Relaxed structures: GaAs0.3125Sb0.6875/CdS0.8125Se0.1875 on InP0.75Sb0.25(110)

Each layer is strained to the substrate's lattice, and an alloy is one quasirandom cell.

Bulk GaAs0.3125Sb0.6875, strained in its (110) plane (5 As, 16 Ga and 11 Sb atoms), relaxed in r2SCAN+rVV10:
32
Lattice="8.5503 0 0 0 12.092 0 0 0 8.3878" pbc="T T T"
Ga 4.289 0.01 1.048
As 2.134 4.539 1.089
As 6.419 4.542 1.079
Ga 4.282 5.945 1.144
Ga 8.549 5.885 1.055
Sb 2.136 10.582 1.086
Sb 6.415 10.586 1.085
Ga 8.535 0.078 1.159
Sb 4.285 1.593 3.125
As 8.533 1.603 3.123
Ga 2.045 3.019 3.059
Ga 6.494 3.096 3.139
As 4.296 7.474 3.13
Sb 8.536 7.491 3.132
Ga 2.239 8.927 3.15
Ga 6.316 8.95 3.13
Ga 0.001 0.106 5.125
Ga 4.368 6.012 5.139
Ga 4.274 0.042 5.237
Sb 2.134 4.542 5.219
As 6.412 4.539 5.212
Ga 8.45 5.954 5.238
Sb 2.138 10.59 5.207
Sb 6.414 10.592 5.204
Ga 6.403 3.19 7.346
Sb 4.294 7.499 7.348
Ga 2.123 9.039 7.338
Sb 4.29 1.596 7.356
Sb 8.538 1.596 7.354
Ga 2.15 3.119 7.444
Sb 8.535 7.489 7.354
Ga 6.43 9.062 7.352

Bulk CdS0.8125Se0.1875, strained in its (110) plane (CdS0.8125Se0.1875), relaxed in r2SCAN+rVV10:
{"group": "Pmm2", "cell": {"a": 8.16, "b": 8.55, "c": 12.092}, "sites": [["Cd", "2e", 0.2419, 0, 0.7443], ["Cd", "2e", 0.2489, 0, 0.2492], ["Cd", "2f", 0.2426, 0.5, 0.2445], ["Cd", "2f", 0.2428, 0.5, 0.7432], ["Cd", "2g", 0, 0.2495, 0.9959], ["Cd", "2g", 0, 0.25, 0.4947], ["Cd", "2h", 0.5, 0.2427, 0.5018], ["Cd", "2h", 0.5, 0.25, 0.007], ["S", "1a", 0, 0, 0.3776], ["S", "1a", 0, 0, 0.8778], ["S", "1b", 0, 0.5, 0.3776], ["S", "1b", 0, 0.5, 0.8774], ["S", "1c", 0.5, 0, 0.3769], ["S", "4i", 0.2451, 0.2484, 0.129], ["S", "4i", 0.2462, 0.2491, 0.6258], ["Se", "1c", 0.5, 0, 0.8772], ["Se", "1d", 0.5, 0.5, 0.3779], ["Se", "1d", 0.5, 0.5, 0.8772]]}

A superlattice of the two layers (10 As, 32 Cd, 32 Ga, 26 S, 22 Sb and 6 Se atoms), relaxed in r2SCAN:
128
Lattice="8.5503 0 0 0 12.092 0 0 0 33.0955" pbc="T T T"
Ga 4.279 0.177 0.969
Ga 0.003 6.048 1.032
Sb 6.414 10.755 0.999
Ga 8.544 0.227 1.145
As 2.133 4.721 1.098
Sb 2.137 10.756 1.061
As 6.42 4.727 1.161
Ga 4.275 6.087 1.16
Sb 4.29 1.804 3.043
As 8.529 1.815 3.075
Ga 2.046 3.236 3.066
As 4.3 7.704 3.084
Sb 8.534 7.736 3.059
Ga 6.309 9.209 3.109
Ga 6.494 3.324 3.19
Ga 2.248 9.165 3.155
Ga 0.002 0.311 5.077
Ga 4.368 6.229 5.101
Ga 4.273 0.252 5.174
Sb 2.134 4.758 5.218
As 6.411 4.758 5.239
Ga 8.448 6.177 5.173
Sb 2.138 10.8 5.221
Sb 6.414 10.805 5.21
Sb 4.287 1.807 7.308
Sb 8.539 1.805 7.306
Sb 4.294 7.72 7.311
Sb 8.535 7.7 7.313
Ga 2.147 3.334 7.438
Ga 6.404 3.398 7.351
Ga 2.12 9.253 7.351
Ga 6.434 9.279 7.361
Ga 4.285 0.226 9.401
Ga 8.548 6.102 9.414
Ga 8.537 0.292 9.497
As 2.134 4.757 9.467
As 6.418 4.76 9.452
Ga 4.283 6.163 9.486
Sb 2.136 10.791 9.49
Sb 6.414 10.799 9.492
As 8.536 1.824 11.448
Ga 2.045 3.248 11.445
Sb 4.282 1.812 11.48
Ga 6.494 3.311 11.499
As 4.299 7.677 11.476
Sb 8.539 7.692 11.503
Ga 6.318 9.153 11.548
Ga 2.244 9.126 11.557
Ga 0.003 0.312 13.419
Ga 4.37 6.237 13.491
Ga 4.271 0.251 13.584
Sb 2.134 4.759 13.627
As 6.413 4.754 13.578
Ga 8.448 6.189 13.638
Sb 2.134 10.804 13.61
Sb 6.417 10.813 13.621
Ga 6.404 3.261 15.597
Sb 8.531 1.696 15.66
Sb 4.3 7.721 15.677
Ga 2.125 9.22 15.73
Sb 4.299 1.691 15.76
Ga 2.147 3.178 15.751
Sb 8.525 7.708 15.774
Ga 6.424 9.271 15.78
S 6.412 4.385 17.685
S 2.14 4.376 17.786
Cd 0.002 5.856 17.822
Cd 4.274 5.88 17.752
S 2.135 10.424 17.758
S 6.414 10.428 17.821
Cd 4.277 11.92 17.816
Cd 8.547 11.942 17.751
Cd 6.41 2.74 19.696
Cd 2.136 8.773 19.747
S 0.011 1.353 19.845
Cd 2.138 2.79 19.831
Cd 6.413 8.735 19.782
S 4.262 1.357 19.883
S 0.014 7.348 19.905
S 4.261 7.342 19.865
Se 6.412 4.337 21.827
S 2.138 4.334 21.883
Cd 4.216 5.839 21.931
Se 2.136 10.394 21.85
Se 6.414 10.389 21.861
Cd 4.277 11.953 21.943
Cd 8.548 11.962 21.923
Cd 0.059 5.829 21.951
Cd 2.137 2.797 23.937
S 0.011 1.347 23.998
S 4.264 1.353 23.999
Cd 6.413 2.755 23.956
S 4.268 7.349 23.989
S 0.007 7.354 23.991
Cd 2.137 8.789 23.96
Cd 6.413 8.774 23.96
S 2.136 10.401 25.938
S 6.414 10.397 25.939
S 2.138 4.347 25.969
S 6.412 4.341 25.961
Cd 4.277 5.769 26.007
Cd 8.548 5.761 25.99
Cd 0.003 11.834 26.007
Cd 4.273 11.824 25.987
Cd 6.413 2.729 27.944
Cd 2.137 8.792 27.91
Cd 6.413 8.777 27.911
S 0.012 1.327 28.03
S 4.264 1.331 27.989
Cd 2.139 2.775 27.983
S 0.007 7.357 27.988
S 4.267 7.354 28.023
S 2.145 4.339 30.009
Se 6.409 4.339 30.044
Cd 0.06 5.809 30.016
Se 2.132 10.39 30.018
Se 6.419 10.389 30.006
Cd 4.218 5.833 30.086
Cd 4.277 11.949 30.074
Cd -0.001 11.972 30.149
S 4.264 1.462 32.104
S 0.012 7.292 32.123
Cd 6.427 8.787 32.142
S 0.013 1.461 32.22
Cd 2.144 2.999 32.205
S 4.265 7.309 32.221
Cd 2.124 8.821 32.176
Cd 6.407 2.947 32.316
